Relaxed structures from a DFT study of CHCHC adsorbed on Al-terminated RuAl(100)

They can include metastable forms and reference structures, such as a clean host or a free molecule. Learned potentials proposed many of the starting structures, and made any amorphous part.

A slab (Al48C3H2Ru36), relaxed in rev-vdW-DF2 with the first 48 atoms held:
89
Lattice="10.7907 0 0 -4.1503 9.9606 0 0 0 25" pbc="T T F"
Al 0 0 6
Al 4.15 0.83 6
Al 8.3 1.66 6
Al 1.66 2.49 6
Al 5.81 3.32 6
Al -0.83 4.15 6
Al 3.32 4.98 6
Al 7.471 5.81 6
Al 0.83 6.64 6
Al 4.98 7.471 6
Al -1.66 8.3 6
Al 2.49 9.131 6
Ru 2.075 0.415 7.496
Ru 6.225 1.245 7.496
Ru -0.415 2.075 7.496
Ru 3.735 2.905 7.496
Ru 7.886 3.735 7.496
Ru 1.245 4.565 7.496
Ru 5.395 5.395 7.496
Ru -1.245 6.225 7.496
Ru 2.905 7.056 7.496
Ru 7.055 7.886 7.496
Ru 0.415 8.716 7.496
Ru 4.565 9.546 7.496
Al 0 0 8.993
Al 4.15 0.83 8.993
Al 8.3 1.66 8.993
Al 1.66 2.49 8.993
Al 5.81 3.32 8.993
Al -0.83 4.15 8.993
Al 3.32 4.98 8.993
Al 7.471 5.81 8.993
Al 0.83 6.64 8.993
Al 4.98 7.471 8.993
Al -1.66 8.3 8.993
Al 2.49 9.131 8.993
Ru 2.075 0.415 10.489
Ru 6.225 1.245 10.489
Ru -0.415 2.075 10.489
Ru 3.735 2.905 10.489
Ru 7.886 3.735 10.489
Ru 1.245 4.565 10.489
Ru 5.395 5.395 10.489
Ru -1.245 6.225 10.489
Ru 2.905 7.056 10.489
Ru 7.055 7.886 10.489
Ru 0.415 8.716 10.489
Ru 4.565 9.546 10.489
Al 4.143 0.826 11.962
Al 8.29 1.663 11.958
Al 1.667 2.483 11.971
Al 5.818 3.329 11.967
Al -0.839 4.154 11.972
Al 3.318 4.993 11.977
Al 7.471 5.802 11.963
Al 0.843 6.643 11.977
Al 4.954 7.467 11.975
Al -1.654 8.311 11.967
Al 2.498 9.105 11.975
Al -4.143 9.952 11.958
Ru -0.42 2.067 13.448
Ru 1.246 4.566 13.448
Ru 6.228 1.265 13.498
Ru 3.726 2.892 13.528
Ru 5.397 5.403 13.516
Ru -1.253 6.211 13.529
Ru 7.074 7.895 13.498
Ru 0.422 8.719 13.516
Ru 4.558 9.533 13.532
Ru 2.072 0.434 13.572
Ru 7.906 3.739 13.573
Ru 2.872 7.005 13.732
Al -0.012 0.03 14.78
Al 4.161 0.829 14.794
Al 8.334 1.66 14.78
Al 5.803 3.328 14.783
Al 3.365 4.868 14.841
Al 7.466 5.819 14.794
Al 0.71 6.638 14.842
Al 5.063 7.482 14.777
Al -1.65 8.296 14.783
Al 2.47 9.211 14.777
Al 1.598 2.52 14.896
Al -0.776 4.104 14.897
C 1.063 4.29 15.715
C 2.454 6.375 16.013
C 1.705 5.25 16.535
H 2.88 7.014 16.798
H 1.65 5.168 17.632

A slab (Al48C3H2Ru36), relaxed in rev-vdW-DF2 with the first 48 atoms held:
89
Lattice="10.7907 0 0 -4.1503 9.9606 0 0 0 25" pbc="T T F"
Al 0 0 6
Al 4.15 0.83 6
Al 8.3 1.66 6
Al 1.66 2.49 6
Al 5.81 3.32 6
Al -0.83 4.15 6
Al 3.32 4.98 6
Al 7.471 5.81 6
Al 0.83 6.64 6
Al 4.98 7.471 6
Al -1.66 8.3 6
Al 2.49 9.131 6
Ru 2.075 0.415 7.496
Ru 6.225 1.245 7.496
Ru -0.415 2.075 7.496
Ru 3.735 2.905 7.496
Ru 7.886 3.735 7.496
Ru 1.245 4.565 7.496
Ru 5.395 5.395 7.496
Ru -1.245 6.225 7.496
Ru 2.905 7.056 7.496
Ru 7.055 7.886 7.496
Ru 0.415 8.716 7.496
Ru 4.565 9.546 7.496
Al 0 0 8.993
Al 4.15 0.83 8.993
Al 8.3 1.66 8.993
Al 1.66 2.49 8.993
Al 5.81 3.32 8.993
Al -0.83 4.15 8.993
Al 3.32 4.98 8.993
Al 7.471 5.81 8.993
Al 0.83 6.64 8.993
Al 4.98 7.471 8.993
Al -1.66 8.3 8.993
Al 2.49 9.131 8.993
Ru 2.075 0.415 10.489
Ru 6.225 1.245 10.489
Ru -0.415 2.075 10.489
Ru 3.735 2.905 10.489
Ru 7.886 3.735 10.489
Ru 1.245 4.565 10.489
Ru 5.395 5.395 10.489
Ru -1.245 6.225 10.489
Ru 2.905 7.056 10.489
Ru 7.055 7.886 10.489
Ru 0.415 8.716 10.489
Ru 4.565 9.546 10.489
Al 10.769 0.02 11.988
Al 4.104 0.824 11.961
Al 8.324 1.657 11.985
Al 1.644 2.483 11.983
Al 5.798 3.366 11.961
Al -0.822 4.127 11.982
Al 3.32 4.998 11.984
Al 7.478 5.769 11.955
Al 0.854 6.642 11.982
Al 4.953 7.483 11.988
Al -1.619 8.309 11.955
Al 2.502 9.11 11.986
Ru 6.186 1.271 13.394
Ru 7.092 7.861 13.385
Ru 3.72 2.916 13.535
Ru 7.885 3.711 13.535
Ru 1.25 4.562 13.529
Ru -1.228 6.214 13.527
Ru 0.437 8.725 13.536
Ru 4.547 9.558 13.541
Ru 2.036 0.394 13.561
Ru -0.431 2.021 13.601
Ru 5.399 5.44 13.561
Ru 2.949 7.091 13.601
Al 4.148 0.835 14.766
Al 1.64 2.478 14.813
Al 5.805 3.32 14.766
Al -0.824 4.12 14.795
Al 3.324 5.004 14.813
Al 7.487 5.809 14.763
Al 0.86 6.647 14.795
Al -1.653 8.286 14.763
Al 8.218 1.68 14.915
Al 2.44 9.2 14.915
Al 5.107 7.552 14.964
Al 6.614 9.813 14.964
C 8.061 0.022 15.934
C 5.879 8.671 16.578
C 4.746 9.426 16.914
H 6.492 8.263 17.399
H 4.479 9.603 17.972

A slab (Al48C3H2Ru36), relaxed in rev-vdW-DF2 with the first 48 atoms held:
89
Lattice="10.7907 0 0 -4.1503 9.9606 0 0 0 25" pbc="T T F"
Al 0 0 6
Al 4.15 0.83 6
Al 8.3 1.66 6
Al 1.66 2.49 6
Al 5.81 3.32 6
Al -0.83 4.15 6
Al 3.32 4.98 6
Al 7.471 5.81 6
Al 0.83 6.64 6
Al 4.98 7.471 6
Al -1.66 8.3 6
Al 2.49 9.131 6
Ru 2.075 0.415 7.496
Ru 6.225 1.245 7.496
Ru -0.415 2.075 7.496
Ru 3.735 2.905 7.496
Ru 7.886 3.735 7.496
Ru 1.245 4.565 7.496
Ru 5.395 5.395 7.496
Ru -1.245 6.225 7.496
Ru 2.905 7.056 7.496
Ru 7.055 7.886 7.496
Ru 0.415 8.716 7.496
Ru 4.565 9.546 7.496
Al 0 0 8.993
Al 4.15 0.83 8.993
Al 8.3 1.66 8.993
Al 1.66 2.49 8.993
Al 5.81 3.32 8.993
Al -0.83 4.15 8.993
Al 3.32 4.98 8.993
Al 7.471 5.81 8.993
Al 0.83 6.64 8.993
Al 4.98 7.471 8.993
Al -1.66 8.3 8.993
Al 2.49 9.131 8.993
Ru 2.075 0.415 10.489
Ru 6.225 1.245 10.489
Ru -0.415 2.075 10.489
Ru 3.735 2.905 10.489
Ru 7.886 3.735 10.489
Ru 1.245 4.565 10.489
Ru 5.395 5.395 10.489
Ru -1.245 6.225 10.489
Ru 2.905 7.056 10.489
Ru 7.055 7.886 10.489
Ru 0.415 8.716 10.489
Ru 4.565 9.546 10.489
Al 4.13 0.864 11.949
Al 8.318 1.632 11.948
Al 5.778 3.325 11.948
Al 2.529 9.125 11.949
Al 1.652 2.495 11.993
Al -0.8 4.155 11.99
Al 3.308 4.991 11.988
Al 7.463 5.84 11.99
Al 0.825 6.608 11.993
Al 4.988 7.465 11.993
Al -1.688 8.283 11.993
Al -4.135 9.954 11.988
Ru 7.866 3.705 13.387
Ru 0.436 8.748 13.382
Ru 6.225 1.244 13.5
Ru 3.73 2.917 13.52
Ru -1.259 6.205 13.531
Ru 4.578 9.545 13.52
Ru 2.093 0.388 13.57
Ru -0.418 2.079 13.553
Ru 1.218 4.6 13.609
Ru 5.401 5.394 13.554
Ru 2.873 7.062 13.571
Ru 7.098 7.874 13.609
Al 4.166 0.832 14.767
Al 8.288 1.677 14.768
Al 1.665 2.497 14.8
Al 5.831 3.316 14.768
Al 3.308 4.984 14.816
Al 4.985 7.477 14.8
Al 2.486 9.146 14.767
Al -4.142 9.951 14.816
Al -0.898 4.103 14.913
Al 7.455 5.73 14.913
Al 0.744 6.764 14.96
Al -1.514 8.27 14.96
C -1.685 5.561 15.945
C -0.373 7.537 16.578
C -1.125 6.403 16.918
H 0.034 8.15 17.398
H -1.298 6.138 17.978

A slab (Al48C3H2Ru36), relaxed in rev-vdW-DF2 with the first 48 atoms held:
89
Lattice="10.7907 0 0 -4.1503 9.9606 0 0 0 25" pbc="T T F"
Al 0 0 6
Al 4.15 0.83 6
Al 8.3 1.66 6
Al 1.66 2.49 6
Al 5.81 3.32 6
Al -0.83 4.15 6
Al 3.32 4.98 6
Al 7.471 5.81 6
Al 0.83 6.64 6
Al 4.98 7.471 6
Al -1.66 8.3 6
Al 2.49 9.131 6
Ru 2.075 0.415 7.496
Ru 6.225 1.245 7.496
Ru -0.415 2.075 7.496
Ru 3.735 2.905 7.496
Ru 7.886 3.735 7.496
Ru 1.245 4.565 7.496
Ru 5.395 5.395 7.496
Ru -1.245 6.225 7.496
Ru 2.905 7.056 7.496
Ru 7.055 7.886 7.496
Ru 0.415 8.716 7.496
Ru 4.565 9.546 7.496
Al 0 0 8.993
Al 4.15 0.83 8.993
Al 8.3 1.66 8.993
Al 1.66 2.49 8.993
Al 5.81 3.32 8.993
Al -0.83 4.15 8.993
Al 3.32 4.98 8.993
Al 7.471 5.81 8.993
Al 0.83 6.64 8.993
Al 4.98 7.471 8.993
Al -1.66 8.3 8.993
Al 2.49 9.131 8.993
Ru 2.075 0.415 10.489
Ru 6.225 1.245 10.489
Ru -0.415 2.075 10.489
Ru 3.735 2.905 10.489
Ru 7.886 3.735 10.489
Ru 1.245 4.565 10.489
Ru 5.395 5.395 10.489
Ru -1.245 6.225 10.489
Ru 2.905 7.056 10.489
Ru 7.055 7.886 10.489
Ru 0.415 8.716 10.489
Ru 4.565 9.546 10.489
Al 0.047 0.006 11.961
Al 4.172 0.81 11.988
Al 8.288 1.681 11.985
Al 1.619 2.481 11.956
Al 5.837 3.308 11.988
Al -0.854 4.149 11.982
Al 3.313 5.022 11.956
Al 7.47 5.793 11.984
Al 0.822 6.663 11.982
Al 4.993 7.425 11.961
Al -1.644 8.307 11.984
Al 2.466 9.134 11.985
Ru 3.698 2.929 13.385
Ru 4.604 9.519 13.394
Ru 6.244 1.233 13.54
Ru -0.437 2.065 13.536
Ru 1.228 4.577 13.528
Ru -1.251 6.229 13.53
Ru 2.906 7.08 13.536
Ru 7.071 7.875 13.536
Ru 2.115 0.436 13.561
Ru 7.841 3.7 13.601
Ru 5.391 5.351 13.561
Ru 0.431 8.77 13.601
Al 1.652 2.505 14.764
Al -0.861 4.144 14.795
Al 3.304 4.981 14.764
Al 7.466 5.787 14.813
Al 0.824 6.671 14.795
Al 4.986 7.47 14.766
Al -1.64 8.313 14.813
Al -4.148 9.956 14.766
Al 8.35 1.591 14.915
Al 2.573 9.112 14.915
Al 4.177 0.978 14.963
Al 5.684 3.238 14.963
C 6.882 0.808 15.936
C 4.913 2.119 16.579
C 6.046 1.365 16.916
H 4.301 2.526 17.4
H 6.314 1.188 17.974

A slab (Al48C3H2Ru36), relaxed in rev-vdW-DF2 with the first 48 atoms held:
89
Lattice="10.7907 0 0 -4.1503 9.9606 0 0 0 25" pbc="T T F"
Al 0 0 6
Al 4.15 0.83 6
Al 8.3 1.66 6
Al 1.66 2.49 6
Al 5.81 3.32 6
Al -0.83 4.15 6
Al 3.32 4.98 6
Al 7.471 5.81 6
Al 0.83 6.64 6
Al 4.98 7.471 6
Al -1.66 8.3 6
Al 2.49 9.131 6
Ru 2.075 0.415 7.496
Ru 6.225 1.245 7.496
Ru -0.415 2.075 7.496
Ru 3.735 2.905 7.496
Ru 7.886 3.735 7.496
Ru 1.245 4.565 7.496
Ru 5.395 5.395 7.496
Ru -1.245 6.225 7.496
Ru 2.905 7.056 7.496
Ru 7.055 7.886 7.496
Ru 0.415 8.716 7.496
Ru 4.565 9.546 7.496
Al 0 0 8.993
Al 4.15 0.83 8.993
Al 8.3 1.66 8.993
Al 1.66 2.49 8.993
Al 5.81 3.32 8.993
Al -0.83 4.15 8.993
Al 3.32 4.98 8.993
Al 7.471 5.81 8.993
Al 0.83 6.64 8.993
Al 4.98 7.471 8.993
Al -1.66 8.3 8.993
Al 2.49 9.131 8.993
Ru 2.075 0.415 10.489
Ru 6.225 1.245 10.489
Ru -0.415 2.075 10.489
Ru 3.735 2.905 10.489
Ru 7.886 3.735 10.489
Ru 1.245 4.565 10.489
Ru 5.395 5.395 10.489
Ru -1.245 6.225 10.489
Ru 2.905 7.056 10.489
Ru 7.055 7.886 10.489
Ru 0.415 8.716 10.489
Ru 4.565 9.546 10.489
Al 5.843 3.315 11.948
Al 3.303 5.009 11.948
Al 7.49 5.777 11.949
Al 4.942 7.476 11.949
Al 0.006 0.032 11.993
Al 4.157 0.801 11.99
Al 8.313 1.649 11.988
Al 1.63 2.485 11.99
Al -0.822 4.146 11.993
Al 0.815 6.647 11.988
Al -1.632 8.318 11.993
Al 2.483 9.136 11.993
Ru 3.755 2.935 13.387
Ru 7.034 7.853 13.382
Ru 2.089 0.436 13.531
Ru 7.891 3.723 13.52
Ru 5.396 5.396 13.5
Ru 2.892 7.055 13.52
Ru 6.22 1.247 13.553
Ru -0.388 2.04 13.609
Ru 1.249 4.561 13.553
Ru -1.263 6.253 13.57
Ru 0.373 8.727 13.609
Ru 4.598 9.539 13.57
Al 8.313 1.657 14.816
Al 5.79 3.325 14.768
Al -0.834 4.143 14.8
Al 3.332 4.963 14.768
Al 7.455 5.808 14.767
Al 0.822 6.65 14.816
Al 4.984 7.455 14.767
Al 2.485 9.124 14.8
Al 4.167 0.91 14.913
Al 1.728 2.537 14.913
Al -1.807 8.331 14.96
Al -4.066 9.837 14.96
C 2.518 1.078 15.946
C -2.949 9.066 16.577
C 1.956 0.237 16.918
H -3.358 8.454 17.397
H 2.131 0.5 17.978
